Relaxed point defects in MgCdSi2As4 (I-4)

Each is one defect in a periodic cell, named by the atoms that it adds and removes. Nearby atoms may have rearranged, and its site needn't be the most stable one. Unless it was free, the lattice is the bulk crystal's, which may come from another functional.

One interstitial C atom (As24CCd6Mg6Si12, charge -1, atomic moments summing to 0.5 μB), loosely relaxed in r2SCAN:
49
Lattice="-8.8696 2.9565 -5.4115 -2.9565 8.8696 5.4115 2.9565 8.8696 -5.4115" pbc="T T T"
Si -3.003 11.842 -8.039
Cd -5.96 14.766 -8.034
Cd -5.896 9.005 -7.926
As -7.436 7.168 -6.715
As -7.496 13.066 -6.72
As -4.463 10.752 -6.507
Mg -3.029 8.783 -5.52
Si -5.982 5.893 -5.372
Mg 2.942 8.85 -5.396
Mg -8.829 14.885 -5.425
Si -5.968 17.76 -5.348
Si -6.049 12.032 -5.159
As -1.123 10.117 -4.273
As 1.289 7.31 -4.102
As -4.722 7.407 -4.051
As -7.237 10.291 -4.06
C -5.516 13.375 -4.078
As -7.224 4.407 -4.015
As -7.27 16.356 -3.986
As -3.623 13.464 -3.929
Si -6.075 14.629 -2.917
Cd -2.886 5.929 -2.818
Si 0.058 8.795 -2.763
Cd -2.739 11.413 -2.769
Si -5.981 8.866 -2.68
Cd -8.886 11.818 -2.66
Cd -3.024 17.677 -2.684
As -4.568 15.89 -1.454
As -1.428 1.674 -1.378
As -4.347 4.206 -1.421
As -1.453 7.627 -1.369
As -1.441 13.494 -1.4
As -7.423 7.623 -1.264
As -10.385 10.115 -1.319
As -4.479 10.119 -1.308
As -7.438 13.544 -1.29
Mg -5.587 6.149 -0.212
Si -2.913 2.935 -0.053
Si -2.962 14.744 -0.096
Mg -0.043 5.906 -0.009
Si -2.882 8.939 -0.003
Mg -5.97 11.84 0.003
As -1.7 4.426 1.328
As -1.613 10.433 1.307
As -4.176 13.251 1.267
As -4.092 7.482 1.355
As -7.665 10.387 1.387
Si -2.948 5.9 2.69
Si -2.928 11.822 2.674

One interstitial C atom (As24CCd6Mg6Si12, charge +1, atomic moments summing to 0.5 μB), loosely relaxed in r2SCAN:
49
Lattice="-8.8696 2.9565 -5.4115 -2.9565 8.8696 5.4115 2.9565 8.8696 -5.4115" pbc="T T T"
Si -3.017 11.824 -8.081
Cd -5.932 14.749 -8.128
Cd -5.85 8.893 -7.983
As -7.43 7.195 -6.679
As -7.443 13.124 -6.698
As -4.477 10.738 -6.563
Mg -3.046 8.831 -5.485
Si -5.939 5.92 -5.387
Mg -8.872 8.914 -5.368
Mg 2.919 8.877 -5.403
Si -5.983 17.725 -5.378
Si -5.958 12.061 -5.164
As -1.051 10.089 -4.253
As -7.187 4.402 -4.075
As 1.315 7.293 -4.096
As -7.266 16.212 -4.106
As -4.696 7.418 -4.025
As -7.186 10.39 -4.023
C -5.245 13.338 -3.97
As -3.371 13.308 -3.981
Si -6.02 14.619 -2.857
Cd -2.905 5.944 -2.732
Si 0.121 8.767 -2.695
Si -5.976 8.882 -2.685
Cd -2.732 11.117 -2.661
Cd -3.03 17.724 -2.676
Cd -8.947 11.819 -2.648
As -1.746 13.587 -1.608
As -1.438 1.706 -1.38
As -4.406 4.174 -1.391
As -4.602 15.972 -1.442
As -7.459 7.632 -1.339
As -1.444 7.642 -1.319
As -10.446 10.086 -1.298
As -7.427 13.513 -1.305
As -4.55 10.097 -1.211
Mg -5.544 6.26 -0.348
Mg -0.129 11.943 -0.175
Si -2.904 2.956 -0.038
Si -2.889 8.94 0.039
Si -3.075 14.814 -0.037
Mg -6.003 11.859 0.074
As -1.706 4.45 1.33
As -1.636 10.462 1.323
As -4.22 13.277 1.321
As -4.135 7.494 1.367
As -7.697 10.348 1.369
Si -2.978 5.915 2.656
Si -2.93 11.865 2.702

One interstitial C atom (As24CCd6Mg6Si12, charge +3, atomic moments summing to 0.5 μB), loosely relaxed in r2SCAN:
49
Lattice="-8.8696 2.9565 -5.4115 -2.9565 8.8696 5.4115 2.9565 8.8696 -5.4115" pbc="T T T"
Mg -5.882 11.835 -10.736
Cd -5.956 14.819 -8.075
Cd -5.815 8.918 -8.046
Si -2.966 11.887 -8.047
As -7.403 7.17 -6.833
As -4.424 10.668 -6.671
As -7.449 13.098 -6.731
Mg -8.801 8.941 -5.495
Mg -2.953 9.032 -5.368
Si -5.94 11.91 -5.386
Si -5.951 17.654 -5.36
Si -6.043 5.978 -5.339
As -4.826 7.603 -4.181
As -1.212 10.402 -4.081
As -4.624 13.373 -4.096
As -7.186 4.437 -4.009
As 1.321 7.423 -3.993
As -7.203 10.448 -4.032
As -7.24 16.186 -4.042
Cd -3.106 6.02 -2.918
Cd -9.083 11.733 -2.799
Si -5.916 14.769 -2.751
Si -6.007 8.928 -2.69
Si -0.012 8.899 -2.724
Cd -2.954 11.871 -2.732
As -1.496 7.584 -1.451
As -1.343 13.557 -1.453
As -4.364 4.264 -1.39
As -4.421 10.106 -1.409
As -7.375 7.628 -1.286
As -1.425 1.742 -1.198
As -10.375 10.118 -1.215
As -7.115 13.691 -0.927
As -4.749 15.659 -0.821
Mg -6.296 11.326 -0.231
Mg -5.869 5.916 -0.053
Si -2.967 8.835 -0.053
Si -2.93 3.05 0.029
Mg -0.033 11.821 -0.028
Si -2.661 14.798 -0.03
C -5.588 14.244 0.292
As -4.052 12.97 0.733
As -1.597 4.53 1.284
As -4.189 7.349 1.318
As -1.774 10.424 1.289
As -7.748 10.216 1.541
Cd -5.65 9.101 2.554
Si -2.839 5.959 2.657
Si -3.049 11.816 2.724

One interstitial Cl atom (As24Cd6ClMg6Si12, charge -1), loosely relaxed in r2SCAN:
49
Lattice="-8.8696 2.9565 -5.4115 -2.9565 8.8696 5.4115 2.9565 8.8696 -5.4115" pbc="T T T"
Cd -5.91 8.822 -8.143
Cd -5.89 14.674 -8.09
As -4.405 10.486 -6.775
As -7.33 7.113 -6.714
As -7.415 12.962 -6.749
As -1.896 12.858 -6.137
Mg -8.799 8.798 -5.432
Mg -2.928 8.801 -5.411
Si -5.89 11.741 -5.437
Si 0.044 11.798 -5.379
Si -5.975 17.633 -5.425
Si -5.861 5.876 -5.348
Mg -3.094 14.936 -5.174
As 1.417 7.437 -4.187
As -7.148 4.359 -4.068
As -1.17 10.223 -4.086
As -7.182 10.313 -4.069
As -4.72 13.279 -4.052
As -7.22 16.144 -4.116
As -4.642 7.42 -3.974
Cl -3.799 4.081 -3.541
Si 0.059 8.733 -2.771
Cd -2.904 11.788 -2.809
Si -5.822 2.929 -2.707
Si -5.926 8.89 -2.697
Cd -8.838 11.808 -2.674
Si -5.957 14.749 -2.704
Cd -3.567 6.102 -1.905
As -1.458 1.786 -1.455
As -1.371 13.505 -1.469
As -7.384 7.589 -1.35
As -4.401 15.998 -1.379
As -1.416 7.534 -1.322
As -10.362 10.083 -1.346
As -4.394 10.118 -1.334
As -7.346 13.502 -1.324
Mg 0.002 11.765 -0.093
Si -2.768 14.792 -0.106
Si -2.863 8.885 -0.022
Mg -5.718 11.909 0.021
As -7.653 10.264 1.193
As -1.608 4.399 1.323
As -4.124 7.407 1.318
As -1.622 10.347 1.333
As -3.958 13.46 1.33
Si -2.874 5.89 2.622
Cd -5.94 8.902 2.647
Si -2.858 11.886 2.615
Mg -2.918 8.968 5.28

One interstitial Cl atom (As24Cd6ClMg6Si12, charge +1), relaxed in r2SCAN:
49
Lattice="-8.8696 2.9565 -5.4115 -2.9565 8.8696 5.4115 2.9565 8.8696 -5.4115" pbc="T T T"
Mg -5.955 11.831 -10.735
Cd -5.96 8.837 -8.143
As -4.405 10.537 -6.774
As -7.351 13.002 -6.804
As -7.453 7.149 -6.717
Mg -8.261 15.304 -6.212
Si -5.888 11.796 -5.455
Si -5.922 5.925 -5.412
Mg -2.983 8.865 -5.401
Mg -3.025 14.789 -5.413
Si -0.108 11.852 -5.283
As -7.15 10.282 -4.155
As -7.124 4.389 -4.104
As -4.654 7.395 -4.065
As 1.202 7.403 -4.062
As -4.702 13.328 -4.116
As -7.129 16.324 -4.132
As -1.33 10.311 -4.008
Si -5.934 14.81 -2.769
Si -5.894 2.963 -2.682
Cd -8.739 5.879 -2.718
Cd -2.962 5.894 -2.688
Si -5.908 8.875 -2.734
Si -0.034 8.855 -2.693
Cd -2.986 11.893 -2.724
Cd -8.687 11.75 -2.648
Cd -3.007 17.772 -2.635
As -1.52 13.736 -1.496
As -4.495 10.19 -1.364
As -7.373 13.591 -1.36
As -4.481 4.236 -1.269
As -1.48 7.618 -1.285
As -7.37 7.675 -1.321
As -10.353 10.204 -1.289
As -4.508 16.035 -1.326
As -1.584 1.707 -1.142
Si -3.102 8.824 -0.085
Mg -0.066 5.865 0.045
Si -8.817 8.962 0.03
Mg -5.926 11.896 -0.023
Si -2.991 14.807 0.004
Cl -1.298 11.672 0.505
As -4.305 7.41 1.31
As -7.555 10.445 1.346
As -4.219 13.262 1.344
As -1.752 4.448 1.468
As -2.064 9.97 1.732
Si -2.955 6.081 2.66
Si -3.144 11.818 2.884

One interstitial Cl atom (As24Cd6ClMg6Si12, atomic moments summing to 0.5 μB), relaxed in r2SCAN:
49
Lattice="-8.8696 2.9565 -5.4115 -2.9565 8.8696 5.4115 2.9565 8.8696 -5.4115" pbc="T T T"
Cd -5.966 8.92 -8.098
As -7.275 13.054 -6.813
As -7.429 7.181 -6.716
As -4.367 10.56 -6.733
Mg -8.375 15.174 -5.89
Mg -3.1 14.708 -5.512
Si -5.911 5.946 -5.402
Mg -2.945 8.876 -5.365
Si -5.868 11.818 -5.43
Si -0.129 11.887 -5.322
As -7.154 4.4 -4.143
As 1.243 7.485 -4.062
As -7.143 10.311 -4.136
As -4.689 13.329 -4.062
As -4.654 7.419 -4.046
As -1.323 10.367 -3.985
As -7.123 16.335 -4.016
Cd -8.814 5.946 -2.824
Si -5.911 2.958 -2.732
Cd -2.906 5.936 -2.695
Si -5.91 8.892 -2.698
Si -0.011 8.918 -2.666
Cd -8.686 11.843 -2.693
Si -5.896 14.826 -2.7
Cd -2.948 11.938 -2.636
As -4.485 4.244 -1.355
As -7.399 7.649 -1.355
As -1.416 13.747 -1.421
As -1.469 7.674 -1.267
As -10.314 10.182 -1.335
As -4.48 10.176 -1.332
As -7.339 13.597 -1.308
As -4.449 16.065 -1.296
As -1.603 1.773 -1.203
Mg -0.045 5.914 0.014
Si -3.121 8.802 0.025
Si -8.85 8.908 0.013
Mg -5.897 11.881 0.013
Si -2.918 14.839 0.015
Cl -1.474 11.208 0.109
As -4.401 7.278 1.22
As -7.585 10.417 1.309
As -4.162 13.296 1.33
As -1.768 4.505 1.364
As -2.283 9.729 2.069
Si -2.971 6.089 2.625
Cd -5.92 8.892 2.705
Si -3.073 11.837 2.836
Mg -2.989 8.904 5.332

One interstitial F atom (As24Cd6FMg6Si12, charge -1), loosely relaxed in r2SCAN:
49
Lattice="-8.8696 2.9565 -5.4115 -2.9565 8.8696 5.4115 2.9565 8.8696 -5.4115" pbc="T T T"
Si -2.971 11.801 -8.142
Cd -5.956 14.756 -8.129
Cd -5.931 8.833 -8.021
As -4.433 10.601 -6.725
As -7.498 13.126 -6.696
As -7.438 7.182 -6.572
Mg -3.023 14.732 -5.454
Si -5.918 5.905 -5.376
Mg -2.988 8.865 -5.419
Si -5.964 11.854 -5.432
Si -5.927 17.733 -5.424
As -7.184 4.386 -4.086
As -4.642 7.381 -4.052
As 1.277 7.403 -4.075
As -7.165 10.317 -4.092
As -1.237 10.303 -4.136
As -4.692 13.305 -4.079
As -7.157 16.255 -4.084
Cd -2.958 11.785 -2.766
Cd -2.94 5.841 -2.721
Si -5.919 8.852 -2.728
Si -0.001 8.862 -2.73
Cd -8.857 11.772 -2.667
Si -5.915 14.803 -2.727
As -1.363 1.807 -1.462
As -7.396 7.615 -1.361
As -1.466 7.575 -1.372
As -1.511 13.549 -1.435
As -4.466 16.08 -1.359
As -4.475 4.18 -1.342
As -10.414 10.092 -1.331
As -4.463 10.098 -1.347
As -7.385 13.552 -1.34
Si -2.924 2.912 -0.084
Si -3.016 8.761 -0.044
Mg -5.923 11.827 -0.032
Si -2.972 14.812 -0.049
Mg -0.053 5.938 0.053
Mg -0.191 11.911 0.119
As -1.735 4.43 1.301
As -4.288 7.304 1.277
As -1.717 10.139 1.275
As -7.618 10.367 1.3
As -4.211 13.281 1.256
F -1.333 12.847 1.448
Si -2.686 11.961 2.482
Si -2.996 5.891 2.645
Cd -5.863 8.922 2.711
Mg -3.02 8.91 5.345

One interstitial F atom (As24Cd6FMg6Si12, charge +1), loosely relaxed in r2SCAN:
49
Lattice="-8.8696 2.9565 -5.4115 -2.9565 8.8696 5.4115 2.9565 8.8696 -5.4115" pbc="T T T"
Cd -6.037 8.592 -8.245
Si -3.042 11.6 -8.221
Cd -6 14.772 -8.14
As -4.419 10.198 -6.965
As -7.305 13.002 -6.714
As -7.495 7.183 -6.583
Si -5.581 11.731 -5.675
Si -6.026 5.905 -5.256
Mg -2.971 8.801 -5.289
Si 0.003 11.699 -5.331
Mg -8.787 8.987 -5.222
As -3.719 13.098 -4.966
As -7.13 16.167 -4.183
As 1.266 7.328 -4.076
As -6.939 10.56 -4.1
As -7.246 4.332 -4.011
As -1.177 10.189 -3.992
As -4.717 7.364 -3.901
F -5.495 13.598 -3.228
Cd -2.859 11.828 -2.793
Cd -3.014 17.716 -2.771
Si -5.891 9.016 -2.708
Cd -8.799 11.915 -2.707
Si -0.057 14.794 -2.735
Si 0.09 8.77 -2.645
Cd -2.96 5.91 -2.52
Si -6.077 14.952 -2.485
As -7.487 7.776 -1.514
As -10.39 10.179 -1.418
As -1.513 1.653 -1.345
As -4.396 10.235 -1.335
As -1.49 13.533 -1.33
As -4.448 16.078 -1.282
As -4.701 3.91 -1.173
As -1.419 7.628 -1.214
As -7.476 13.635 -1.164
Mg -5.641 6.381 -0.523
Si -8.926 8.91 -0.068
Mg 0.024 11.782 -0.084
Si -2.9 8.988 0.027
Mg -5.906 11.896 -0.035
Si -3.008 14.75 0.038
Mg -0.045 17.702 -0.016
As -7.588 10.352 1.201
As -1.766 4.467 1.298
As -4.183 7.458 1.278
As -1.673 10.467 1.382
As -4.268 13.282 1.436
Si -2.983 11.837 2.793

One interstitial F atom (As24Cd6FMg6Si12, atomic moments summing to 0.5 μB), loosely relaxed in r2SCAN:
49
Lattice="-8.8696 2.9565 -5.4115 -2.9565 8.8696 5.4115 2.9565 8.8696 -5.4115" pbc="T T T"
Si -2.972 11.814 -8.115
Cd -5.957 14.759 -8.096
Cd -5.947 8.832 -8.023
As -4.441 10.595 -6.724
As -7.513 13.105 -6.684
As -7.459 7.165 -6.586
Si -5.936 5.898 -5.376
Mg -2.996 8.866 -5.412
Si -5.956 11.852 -5.418
Mg -3.005 14.748 -5.428
Si -5.919 17.744 -5.41
As -7.198 4.387 -4.061
As -4.653 7.374 -4.064
As 1.276 7.393 -4.09
As -7.156 10.306 -4.094
As -1.221 10.301 -4.145
As -4.701 13.325 -4.075
As -7.158 16.264 -4.082
Cd -2.959 11.791 -2.799
Cd -2.962 5.824 -2.742
Si -5.919 8.835 -2.731
Si -0.009 8.849 -2.739
Si -5.925 14.81 -2.717
Cd -8.81 11.747 -2.645
As -1.36 1.809 -1.466
As -1.515 13.552 -1.454
As -1.469 7.553 -1.401
As -4.46 10.103 -1.376
As -4.472 16.091 -1.364
As -4.468 4.187 -1.318
As -7.387 7.617 -1.341
As -10.403 10.104 -1.316
As -7.393 13.557 -1.34
Mg -0.065 0.045 -0.057
Si -2.906 2.93 -0.071
Si -3.003 8.763 -0.097
Mg -5.931 11.823 -0.053
Si -2.985 14.815 -0.065
Mg -0.044 5.942 0.041
Mg -0.17 11.918 0.111
As -4.226 13.278 1.23
As -1.708 4.437 1.319
As -4.254 7.341 1.304
As -1.74 10.084 1.335
As -7.618 10.387 1.312
F -1.349 12.828 1.411
Si -2.699 11.976 2.453
Si -2.966 5.9 2.656
Cd -5.878 8.926 2.713

One interstitial P atom (As24Cd6Mg6PSi12, charge -3), loosely relaxed in r2SCAN:
49
Lattice="-8.8696 2.9565 -5.4115 -2.9565 8.8696 5.4115 2.9565 8.8696 -5.4115" pbc="T T T"
Cd -5.646 8.569 -8.193
Si -2.939 11.737 -8.103
As -7.328 7.025 -6.762
As -4.294 10.398 -6.733
As -7.455 13.326 -6.518
Si -5.931 11.744 -5.59
Mg -2.694 8.565 -5.475
Si -5.909 5.765 -5.413
Mg -2.926 14.783 -5.305
Si -0.36 6.44 -4.479
As -7.012 16.204 -4.359
As -7.187 10.278 -4.219
As -1.246 10.335 -4.152
As -4.723 13.261 -4.226
As -7.222 4.228 -4.103
As -4.65 7.364 -4.149
As 1.216 7.44 -2.9
Cd -3.047 11.783 -2.895
Cd -8.839 11.877 -2.876
Si -5.897 14.779 -2.901
Cd -8.882 5.898 -2.778
Si -5.901 8.875 -2.807
Cd -3.05 17.605 -2.564
Cd -3.081 5.992 -2.517
Si -0.119 9.205 -2.442
As -1.278 13.473 -1.801
As -7.272 7.577 -1.403
As -10.246 10.179 -1.429
As -4.553 10.236 -1.365
As -7.346 13.509 -1.44
As -4.402 15.683 -1.44
As -4.5 4.151 -1.248
As -1.634 7.856 -1.248
As -1.429 1.465 -1.133
Mg 0.16 6.102 -0.55
Si -8.727 8.931 -0.126
Si -2.885 2.938 -0.013
Si -3.125 8.999 0.043
Mg -5.857 12 0.056
Mg -0.198 12.131 0.061
P -1.32 14.818 0.071
Mg -0.24 17.167 0.26
As -1.437 4.526 1.002
As -7.5 10.382 1.322
As -1.786 10.461 1.313
As -4.165 7.397 1.387
As -4.296 13.258 1.704
Si -2.681 5.886 2.467
Si -3.026 11.686 2.867

One interstitial P atom (As24Cd6Mg6PSi12, charge -1), loosely relaxed in r2SCAN:
49
Lattice="-8.8696 2.9565 -5.4115 -2.9565 8.8696 5.4115 2.9565 8.8696 -5.4115" pbc="T T T"
Cd -5.899 8.796 -8.011
Si -2.987 11.759 -8.019
Cd -6.002 14.886 -7.969
As -7.423 13.029 -6.73
As -7.373 7.137 -6.563
As -4.345 10.42 -6.625
P -4.029 5.674 -5.507
Si -5.842 11.81 -5.466
Mg -8.862 3.005 -5.365
Mg -3.15 8.322 -5.391
Si 0.001 11.739 -5.412
Mg -8.795 14.786 -5.405
Si -6.031 17.807 -5.333
Si -6.069 6.073 -4.901
As -4.37 13.367 -4.465
As -1.303 10.159 -4.19
As -7.18 10.406 -4.125
As 1.355 7.381 -4.048
As -7.125 16.205 -4.021
As -7.295 4.393 -3.829
As -4.898 7.594 -3.523
Si -5.587 14.706 -2.981
Cd -2.937 5.871 -2.794
Cd -8.971 11.798 -2.788
Cd -2.945 11.796 -2.839
Si 0.012 8.833 -2.744
Si -6.057 9.219 -2.457
As -6.873 13.136 -1.875
As -1.42 1.683 -1.354
As -4.36 4.126 -1.39
As -1.472 7.627 -1.358
As -1.395 13.469 -1.398
As -4.27 16 -1.443
As -10.437 10.159 -1.329
As -7.473 7.806 -1.243
As -4.454 10.358 -1.145
Mg -5.728 6.079 -0.418
Mg -0.018 5.934 -0.015
Si -2.928 8.931 -0.036
Si -2.815 14.764 -0.038
Mg -5.891 12.055 0.257
As -4.193 7.397 1.233
As -1.717 4.44 1.301
As -1.666 10.422 1.324
As -7.675 10.456 1.307
As -3.992 13.339 1.437
Si -2.974 5.923 2.644
Cd -5.884 8.934 2.579
Si -2.841 11.829 2.791

One interstitial P atom (As24Cd6Mg6PSi12, charge +1), relaxed in r2SCAN:
49
Lattice="-8.8696 2.9565 -5.4115 -2.9565 8.8696 5.4115 2.9565 8.8696 -5.4115" pbc="T T T"
Cd -5.959 14.759 -8.176
Si -3.001 11.821 -8.13
Cd -5.916 8.849 -8.027
As -7.426 13.075 -6.76
As -7.45 7.205 -6.661
As -4.442 10.624 -6.681
Mg -3.047 8.808 -5.471
Si -5.951 5.924 -5.392
Mg 2.89 8.89 -5.418
Si -5.944 11.879 -5.362
Si -5.998 17.765 -5.433
Mg -8.899 8.895 -5.32
As -1.005 9.988 -4.309
P -4.933 13.653 -4.281
As -7.196 4.398 -4.097
As 1.312 7.291 -4.092
As -7.3 16.275 -4.135
As -4.71 7.417 -4.033
As -7.175 10.377 -4.028
As -2.728 13.192 -3.658
Cd -2.859 10.821 -2.794
Cd -2.971 5.941 -2.672
Si 0.1 8.733 -2.701
Si -5.993 8.861 -2.688
Cd -8.902 11.885 -2.688
Si -6.028 14.859 -2.747
As -1.469 1.743 -1.36
As -4.503 4.209 -1.356
As -7.502 7.641 -1.383
As -1.639 13.607 -1.438
As -4.514 16.082 -1.414
As -1.454 7.618 -1.303
As -10.415 10.179 -1.337
As -7.395 13.571 -1.32
As -4.592 10.054 -1.178
Mg -5.881 6.117 -0.126
Mg -0.083 11.844 -0.133
Si -2.976 2.971 -0.038
Mg -5.976 11.899 0.046
Si -3.087 14.83 0.008
Si -2.917 8.906 0.052
As -1.786 4.463 1.349
As -4.19 7.451 1.312
As -7.683 10.372 1.307
As -1.686 10.453 1.327
As -4.245 13.306 1.36
Si -2.986 5.986 2.696
Cd -5.933 8.924 2.668
Si -2.951 11.878 2.72

One interstitial P atom (As24Cd6Mg6PSi12, charge +3), loosely relaxed in r2SCAN:
49
Lattice="-8.8696 2.9565 -5.4115 -2.9565 8.8696 5.4115 2.9565 8.8696 -5.4115" pbc="T T T"
Cd -5.967 14.786 -8.159
Cd -5.946 8.803 -8.08
Si -3.103 11.78 -8.142
As -7.456 7.135 -6.691
As -4.457 10.536 -6.702
As -7.442 13.123 -6.74
Si -5.92 11.869 -5.467
Si -5.95 5.869 -5.409
Mg 2.869 8.826 -5.362
Mg -8.883 8.876 -5.383
Si 0.019 11.748 -5.352
Si -6.005 17.733 -5.384
Mg -3.023 8.827 -5.347
As -2.456 13.701 -4.44
As -7.238 4.399 -4.092
As -7.231 10.464 -4.12
As -7.183 16.183 -4.064
As -4.769 7.391 -3.983
As 1.214 7.366 -4.003
As -1.295 10.282 -4.042
P -4.741 13.212 -3.986
Cd -2.803 5.924 -2.797
Si -6.1 8.956 -2.776
Si -0.017 8.852 -2.669
Si -5.906 14.78 -2.695
Cd -3.135 17.751 -2.665
Cd -8.961 11.81 -2.635
Si -0.055 14.69 -2.636
Cd -3.029 11.624 -2.532
As -7.499 7.665 -1.377
As -1.516 1.639 -1.327
As -4.475 4.118 -1.332
As -1.493 7.622 -1.273
As -4.614 10.041 -1.256
As -10.461 10.103 -1.296
As -7.393 13.503 -1.344
As -1.556 13.469 -1.252
As -4.505 16.005 -1.256
Mg -5.105 6.777 -1.178
Si -3.026 8.85 0.011
Mg -6.011 11.821 0.031
Mg -0.057 11.767 0.073
Si -3.002 14.772 0.066
As -1.755 4.465 1.317
As -7.707 10.38 1.334
As -4.233 13.192 1.319
As -4.333 7.324 1.407
As -1.808 10.303 1.391
Si -3.009 11.792 2.764

One interstitial P atom (As24Cd6Mg6PSi12, charge -2, atomic moments summing to 0.4 μB), loosely relaxed in r2SCAN:
49
Lattice="-8.8696 2.9565 -5.4115 -2.9565 8.8696 5.4115 2.9565 8.8696 -5.4115" pbc="T T T"
Cd -5.772 8.652 -8.225
Si -2.954 11.771 -8.134
As -7.327 7.033 -6.788
As -4.431 10.521 -6.801
As -7.45 13.307 -6.557
Mg -2.954 8.846 -5.465
Si -5.929 11.832 -5.494
Si -5.912 5.791 -5.411
Mg -8.935 15.009 -5.221
As -7.222 4.237 -4.153
As -7.208 10.306 -4.223
As -1.271 10.391 -4.153
As -4.682 7.39 -4.136
As -4.658 13.332 -4.131
As -6.95 16.208 -4.132
As 1.035 7.464 -3.197
Cd -8.892 5.89 -2.831
Si -5.945 8.875 -2.799
Cd -3.068 11.776 -2.822
Cd -8.84 11.875 -2.849
Si -5.798 14.777 -2.704
Cd -3.078 6.025 -2.56
Si -0.18 9.222 -2.456
Cd -2.971 17.633 -2.537
As -1.059 13.243 -1.849
As -7.306 7.566 -1.403
As -10.212 10.123 -1.407
As -7.331 13.507 -1.389
As -4.487 4.167 -1.298
As -4.571 10.191 -1.343
As -1.645 7.842 -1.246
As -4.437 15.931 -1.166
As -1.401 1.498 -1.123
Mg 0.192 6.134 -0.608
Si -8.723 8.878 -0.055
Si -2.885 2.961 -0.031
Mg -5.862 5.922 0.043
P -1.17 14.632 -0.05
Si -3.14 8.966 0.079
Mg -5.916 11.91 0.071
Mg -0.244 17.141 0.179
Si -3.193 15.014 0.675
As -1.398 4.545 0.939
As -1.786 10.439 1.317
As -4.189 7.353 1.416
As -7.507 10.336 1.382
As -4.346 13.231 1.664
Si -2.63 5.863 2.442
Si -3.012 11.69 2.848

One interstitial P atom (As24Cd6Mg6PSi12, atomic moments summing to 0.5 μB), loosely relaxed in r2SCAN:
49
Lattice="-8.8696 2.9565 -5.4115 -2.9565 8.8696 5.4115 2.9565 8.8696 -5.4115" pbc="T T T"
Mg -5.928 11.843 -10.739
Cd -5.847 8.741 -8.03
Si -2.967 11.758 -8.017
Cd -6.012 14.887 -7.975
As -7.413 13.036 -6.716
As -7.369 7.121 -6.582
As -4.346 10.425 -6.648
P -4.029 5.655 -5.537
Si -5.834 11.812 -5.472
Mg -3.038 8.495 -5.364
Si 0.016 11.759 -5.402
Mg -8.792 14.79 -5.408
Si -5.971 17.806 -5.371
Si -6.1 6.015 -4.913
As -4.353 13.323 -4.428
As -1.259 10.187 -4.152
As -7.167 10.404 -4.132
As -7.068 16.191 -4.075
As 1.339 7.339 -4.004
As -7.302 4.367 -3.81
As -4.845 7.573 -3.642
Si -5.546 14.721 -3.001
Cd -9.057 11.705 -2.861
Cd -2.904 11.794 -2.805
Cd -2.894 5.915 -2.693
Si 0.028 8.83 -2.716
Si -6.026 9.175 -2.519
As -7.072 13.298 -1.976
As -4.356 4.136 -1.378
As -1.403 13.48 -1.37
As -4.293 16.001 -1.417
As -1.42 1.67 -1.316
As -1.471 7.67 -1.305
As -7.429 7.775 -1.283
As -10.442 10.147 -1.3
As -4.473 10.349 -1.204
Mg -5.739 6.046 -0.332
Mg -0.007 5.928 -0.018
Si -2.964 8.964 -0.01
Si -2.844 14.755 -0.009
Mg -5.938 12.026 0.15
As -1.717 4.461 1.313
As -4.203 7.413 1.262
As -7.653 10.45 1.309
As -1.689 10.452 1.316
As -4.073 13.32 1.42
Cd -5.888 8.943 2.616
Si -2.98 5.929 2.665
Si -2.888 11.828 2.798

One interstitial P atom (As24Cd6Mg6PSi12, charge +2, atomic moments summing to 0.5 μB), loosely relaxed in r2SCAN:
49
Lattice="-8.8696 2.9565 -5.4115 -2.9565 8.8696 5.4115 2.9565 8.8696 -5.4115" pbc="T T T"
Cd -5.965 8.784 -8.088
Si -3.115 11.747 -8.13
Cd -5.954 14.774 -8.14
As -7.447 13.087 -6.754
As -4.481 10.497 -6.69
As -7.456 7.151 -6.647
Si -6 11.785 -5.458
Si -5.953 5.866 -5.375
Mg -3.028 8.776 -5.361
Mg 2.867 8.824 -5.398
Si -0.005 11.725 -5.357
Si -5.993 17.755 -5.389
As -2.699 13.709 -4.535
As -7.248 4.375 -4.084
As -1.287 10.223 -4.063
As -7.274 10.382 -4.092
As -7.179 16.206 -4.072
As 1.226 7.347 -4.039
P -4.883 13.085 -3.963
As -4.758 7.369 -3.94
Cd -2.838 5.913 -2.701
Si -0.005 8.817 -2.69
Si -6.067 8.946 -2.731
Si -5.931 14.747 -2.724
Si -0.077 14.752 -2.695
Cd -3.065 17.716 -2.717
Cd -2.979 11.643 -2.594
Cd -8.961 11.838 -2.646
As -7.494 7.661 -1.359
As -1.511 1.654 -1.346
As -4.537 4.082 -1.29
As -10.453 10.103 -1.319
As -7.394 13.51 -1.314
As -1.556 13.508 -1.312
As -4.499 15.995 -1.318
As -1.466 7.641 -1.249
As -4.554 10.076 -1.249
Mg -5.111 6.795 -1.001
Mg -5.983 11.825 0.039
Mg -0.001 11.862 -0.029
Si -3.012 14.764 0.036
Mg -0.069 5.88 0.065
Si -2.908 8.963 0.065
As -1.789 4.425 1.347
As -7.689 10.375 1.345
As -4.178 7.475 1.35
As -1.674 10.463 1.367
As -4.241 13.229 1.356
Si -2.979 11.822 2.768
